Relaxed structures: I-42d ZnGeAs2(110) on Pm-3m SrTiO3(110)

1 cell of ZnGeAs2(110) on 2 of SrTiO3(110), with [1-1-1] along [1-11]; the film is strained by −1.2% and −2.4% in the plane and +1.0% along its normal. The learned potential PET-MAD placed the film on the substrate, for up to three pairs of terminations. DFT then relaxed up to 6 Å on each side of the interface, with the rest of the substrate held and the rest of the film rigid, and the same atoms of each slab alone.

The interface (24 As, 12 Ge, 42 O, 14 Sr, 14 Ti and 12 Zn atoms), relaxed in r2SCAN+rVV10:
118
Lattice="3.902 5.5182 0 -3.902 5.5182 0 0 0 57.6" pbc="T T F"
O -1.948 4.438 7.29
O 1.954 4.438 7.29
O 0.002 2.602 8.195
O 0.002 8.12 8.195
Ti -1.95 3.034 8.318
Ti 1.952 3.034 8.318
Sr 0.001 0.075 8.372
Sr 0.002 5.593 8.372
O -1.95 6.721 9.608
O 1.952 6.721 9.608
O -1.952 3.964 9.868
O 1.951 3.964 9.868
Sr 0.001 2.793 11.142
O 0 5.502 11.103
Ti -1.949 5.583 11.095
Ti 1.953 5.583 11.095
Sr 0.001 8.312 11.142
O 0 11.02 11.103
O -1.951 4.139 12.488
O 1.951 4.139 12.488
O -1.951 6.898 12.488
O 1.951 6.898 12.488
Sr 0 0 13.868
Ti -1.951 2.759 13.868
O 0 2.759 13.868
Ti 1.951 2.759 13.868
Sr 0 5.518 13.868
O 0 8.277 13.868
O -1.951 4.139 15.247
O 1.951 4.139 15.247
O -1.951 6.898 15.247
O 1.951 6.898 15.247
O 0 0 16.627
Sr 0 2.759 16.627
Ti -1.951 5.518 16.627
O 0 5.518 16.627
Ti 1.951 5.518 16.627
Sr 0 8.277 16.627
O -1.951 4.139 18.006
O 1.951 4.139 18.006
O -1.951 6.898 18.006
O 1.951 6.898 18.006
Sr 0 0 19.386
Ti -1.951 2.759 19.386
O 0 2.759 19.386
Ti 1.951 2.759 19.386
Sr 0 5.518 19.386
O 0 8.277 19.386
O -1.957 4.177 20.72
O 1.956 4.193 20.698
O 1.96 6.945 20.872
O -1.96 6.954 20.878
Sr 0.004 8.305 22.047
Sr 0.001 2.766 22.051
O 0.001 5.508 22.125
Ti -1.941 5.54 22.176
Ti 1.953 5.51 22.152
O -0.004 11.001 22.169
O 1.907 3.871 23.298
O -1.903 3.886 23.358
O -1.941 6.511 23.81
O 1.937 6.516 23.82
O 0.006 8.196 24.616
O -0.007 2.578 24.719
Ti 1.955 8.232 24.714
Ti -1.927 8.305 24.751
Sr -0.001 5.316 24.999
Sr 0.005 10.884 25.035
O 1.948 4.069 26.03
O -1.955 3.962 26.185
As -0.015 7.088 27.571
As -0.045 1.657 27.674
Ge -2.062 3.042 27.811
Zn 1.991 3.082 27.808
Ge -0.03 0.419 29.734
As -1.967 4.53 29.729
As 1.904 4.529 29.741
Zn -0.037 5.992 29.688
Zn -1.983 3.172 31.742
Ge 1.921 3.17 31.745
As -0.03 1.755 31.761
As -0.03 7.266 31.756
Zn -0.03 0.41 33.769
As -1.981 4.522 33.775
As 1.927 4.514 33.766
Ge -0.025 5.92 33.772
As -0.024 1.755 35.794
Ge -1.975 3.161 35.786
Zn 1.923 3.166 35.791
As -0.028 7.279 35.784
Ge -0.025 0.402 37.81
As -1.975 4.514 37.803
As 1.921 4.522 37.813
Zn -0.03 5.928 37.806
As -0.028 1.761 39.822
Zn -1.979 3.166 39.829
Ge 1.927 3.161 39.823
As -0.024 7.273 39.832
Zn -0.03 0.41 41.844
As 1.927 4.514 41.841
Ge -0.025 5.92 41.847
As -1.981 4.522 41.85
As -0.024 1.755 43.869
Ge -1.975 3.161 43.861
Zn 1.923 3.166 43.867
As -0.028 7.279 43.859
Ge -0.039 0.401 45.874
As -1.98 4.509 45.906
As 1.926 4.487 45.884
Zn -0.014 5.911 45.857
As -0.048 1.771 47.875
Ge 1.957 3.123 47.925
As 0.039 7.266 47.892
Zn -1.959 3.267 48.059
Zn -3.865 5.531 49.501
Ge -0.132 5.475 49.485
As 1.885 4.31 50.05
As -1.964 4.336 50.314

The strained slab of I-42d ZnGeAs2(110) alone (24 As, 12 Ge and 12 Zn atoms), relaxed in r2SCAN+rVV10:
48
Lattice="3.902 5.5182 0 -3.902 5.5182 0 0 0 36" pbc="T T F"
As -0.009 7.112 6.489
As -0.065 1.55 6.778
Zn -1.916 8.276 7.336
Ge 1.818 8.251 7.332
Zn 0.015 6.052 8.758
Ge 0.002 0.371 8.899
As -1.9 4.531 8.912
As 1.907 4.533 8.945
As -0.022 1.736 10.923
Ge 1.91 3.171 10.95
As -0.031 7.282 10.909
Zn -1.958 3.163 10.955
As 1.931 4.527 12.947
Zn -0.026 0.422 12.95
As -1.977 4.535 12.956
Ge -0.02 5.933 12.953
As -0.019 1.767 14.975
Ge -1.97 3.174 14.967
Zn 1.928 3.178 14.973
As -0.023 7.292 14.966
Ge -0.021 0.414 16.991
As -1.971 4.527 16.985
As 1.925 4.535 16.994
Zn -0.026 5.941 16.988
As -0.024 1.774 19.003
Zn -1.974 3.178 19.011
Ge 1.932 3.174 19.005
As -0.019 7.286 19.013
Zn -0.026 0.422 21.026
As -1.977 4.535 21.032
As 1.931 4.527 21.023
Ge -0.02 5.933 21.029
Ge -1.97 3.174 23.043
Zn 1.928 3.178 23.048
As -0.023 7.292 23.041
As -0.019 1.767 23.051
Zn -0.01 5.924 25.039
Ge -0.034 0.414 25.056
As -1.975 4.521 25.088
As 1.93 4.5 25.065
As -0.043 1.783 27.056
Ge 1.962 3.135 27.106
As 0.044 7.279 27.074
Zn -1.955 3.279 27.241
Zn -3.861 5.544 28.682
Ge -0.127 5.488 28.666
As 1.889 4.322 29.232
As -1.96 4.348 29.495
